Relaxed structures: Fm-3m Au(111) on Cmc21 Cs2S3(110)

14 cells of Au(111) on 2 of Cs2S3(110), with [2-31] along [001]; the film is strained by +3.8% and +0.4% in the plane and −2.7% along its normal. The learned potential PET-MAD placed the film on the substrate, for up to three pairs of terminations. DFT then relaxed up to 6 Å on each side of the interface, with the rest of the substrate held and the rest of the film rigid, and the same atoms of each slab alone.

The interface (Au70Cs24S36), relaxed in r2SCAN+rVV10:
130
Lattice="0 7.9851 0 -13.3714 0 0 0 0 43.2" pbc="T T F"
S -9.717 6.792 6.995
S -3.032 6.792 6.995
Cs -13.045 7.778 6.952
Cs -6.359 7.778 6.952
S -10.871 5.604 8.242
S -4.185 5.604 8.242
Cs -9.907 1.892 8.807
Cs -3.222 1.892 8.807
S -13.249 2.611 9.198
S -6.563 2.611 9.198
S -11.406 6.726 9.915
S -4.72 6.726 9.915
Cs -8.052 5.738 10.072
Cs -1.366 5.738 10.072
S -7.179 1.475 10.835
S -0.494 1.475 10.835
S -8.521 2.646 11.929
S -1.835 2.646 11.929
Cs -11.863 3.948 12.228
Cs -5.177 3.948 12.228
Cs -10.652 7.94 13.076
Cs -3.966 7.94 13.076
S -7.308 6.638 13.374
S -0.622 6.638 13.374
S -8.637 5.485 14.487
S -1.951 5.485 14.487
Cs -7.682 1.725 15.155
Cs -0.997 1.725 15.155
S -11.001 2.646 15.47
S -4.315 2.646 15.47
S -9.228 6.638 16.116
S -2.543 6.638 16.116
Cs -12.546 5.717 16.431
Cs -5.861 5.717 16.431
S -11.592 1.493 17.1
S -4.906 1.493 17.1
S -12.921 2.646 18.212
S -6.235 2.646 18.212
Cs -9.577 3.948 18.51
Cs -2.892 3.948 18.51
Cs -8.366 7.94 19.359
Cs -1.68 7.94 19.359
S -11.609 6.611 19.813
S -4.891 6.588 19.819
S -6.368 5.509 20.828
S -13.084 5.554 20.844
Cs -12.175 1.715 21.439
Cs -5.483 1.645 21.462
S -8.88 2.66 21.525
S -2.31 2.686 21.754
S -7.135 6.749 22.321
S -0.476 6.817 22.32
S -9.209 1.496 23.199
Cs -3.782 6.072 23.298
Cs -10.46 6.172 23.29
S -2.521 1.506 23.438
Cs -7.033 3.861 24.044
Cs -0.258 3.96 24.04
S -10.394 2.706 24.459
S -3.611 2.663 24.919
Au -4.284 1.064 26.76
Au -9.932 2.387 26.842
Au -11.916 0.079 26.921
Au -2.326 3.638 26.93
Au -3.316 6.376 26.944
Au -6.234 6.958 26.86
Au -9.062 7.539 26.901
Au -1.362 0.64 26.954
Au -7.094 1.751 27.009
Au -11.023 5.304 26.965
Au -0.455 5.892 26.963
Au -12.841 2.888 27.095
Au -5.334 4.241 27.059
Au -8.179 4.813 27.052
Au -10.316 0.776 29.227
Au -2.688 1.867 29.207
Au -5.501 2.437 29.24
Au -8.406 2.994 29.239
Au -4.605 7.636 29.22
Au -7.467 0.136 29.294
Au -13.19 1.25 29.31
Au -11.225 3.588 29.269
Au -0.791 4.149 29.266
Au -3.629 4.709 29.289
Au -6.518 5.323 29.339
Au -9.409 5.905 29.315
Au -12.249 6.43 29.312
Au -1.766 7.005 29.301
Au -2.994 0.182 31.563
Au -5.86 0.753 31.563
Au -8.725 1.323 31.563
Au -11.59 1.893 31.563
Au -1.084 2.464 31.563
Au -3.949 3.034 31.563
Au -6.815 3.604 31.563
Au -9.68 4.175 31.563
Au -12.546 4.745 31.563
Au -2.039 5.316 31.563
Au -4.905 5.886 31.563
Au -7.77 6.456 31.563
Au -10.635 7.027 31.563
Au -0.129 7.597 31.563
Au -11.901 0.197 33.861
Au -1.395 0.768 33.861
Au -4.26 1.338 33.861
Au -7.126 1.908 33.861
Au -9.991 2.479 33.861
Au -12.856 3.049 33.861
Au -2.35 3.619 33.861
Au -5.215 4.19 33.861
Au -8.081 4.76 33.861
Au -10.946 5.331 33.861
Au -0.44 5.901 33.861
Au -3.305 6.471 33.861
Au -6.171 7.042 33.861
Au -9.036 7.612 33.861
Au -7.436 0.208 36.211
Au -10.302 0.779 36.211
Au -13.167 1.349 36.211
Au -2.661 1.919 36.211
Au -5.526 2.49 36.211
Au -8.392 3.06 36.211
Au -11.257 3.631 36.211
Au -0.751 4.201 36.211
Au -3.616 4.771 36.211
Au -6.481 5.342 36.211
Au -9.347 5.912 36.211
Au -12.212 6.482 36.211
Au -1.706 7.053 36.211
Au -4.571 7.623 36.211

The strained slab of Fm-3m Au(111) alone (Au70), relaxed in r2SCAN+rVV10:
70
Lattice="0 7.9851 0 -13.3714 0 0 0 0 22.4" pbc="T T F"
Au -11.936 0.154 6.582
Au -1.43 0.724 6.582
Au -4.296 1.296 6.581
Au -7.162 1.867 6.582
Au -10.027 2.439 6.582
Au -12.892 3.007 6.582
Au -2.385 3.575 6.582
Au -5.25 4.146 6.582
Au -8.114 4.72 6.582
Au -10.98 5.289 6.582
Au -0.475 5.858 6.582
Au -3.341 6.429 6.582
Au -6.206 7 6.582
Au -9.071 7.572 6.582
Au -7.461 0.174 8.906
Au -10.326 0.746 8.905
Au -13.191 1.315 8.905
Au -2.686 1.884 8.906
Au -5.551 2.455 8.906
Au -8.416 3.026 8.905
Au -11.281 3.597 8.906
Au -0.776 4.166 8.906
Au -3.64 4.736 8.905
Au -6.505 5.308 8.906
Au -9.37 5.878 8.906
Au -12.236 6.448 8.906
Au -1.73 7.018 8.906
Au -4.595 7.589 8.905
Au -2.992 0.192 11.199
Au -5.857 0.762 11.199
Au -8.722 1.333 11.199
Au -11.588 1.903 11.199
Au -1.081 2.474 11.199
Au -3.947 3.044 11.199
Au -6.812 3.614 11.199
Au -9.677 4.185 11.199
Au -12.543 4.755 11.199
Au -2.037 5.325 11.199
Au -4.902 5.896 11.199
Au -7.767 6.466 11.199
Au -10.632 7.037 11.199
Au -0.126 7.607 11.199
Au -11.898 0.207 13.498
Au -1.392 0.777 13.498
Au -4.258 1.348 13.498
Au -7.123 1.918 13.498
Au -9.988 2.489 13.498
Au -12.854 3.059 13.498
Au -2.347 3.629 13.498
Au -5.213 4.2 13.498
Au -8.078 4.77 13.498
Au -10.943 5.34 13.498
Au -0.437 5.911 13.498
Au -3.303 6.481 13.498
Au -6.168 7.051 13.498
Au -9.033 7.622 13.498
Au -7.434 0.218 15.847
Au -10.299 0.788 15.847
Au -13.164 1.359 15.847
Au -2.658 1.929 15.847
Au -5.523 2.5 15.847
Au -8.389 3.07 15.847
Au -11.254 3.64 15.847
Au -0.748 4.211 15.847
Au -3.613 4.781 15.847
Au -6.479 5.351 15.847
Au -9.344 5.922 15.847
Au -12.209 6.492 15.847
Au -1.703 7.062 15.847
Au -4.568 7.633 15.847
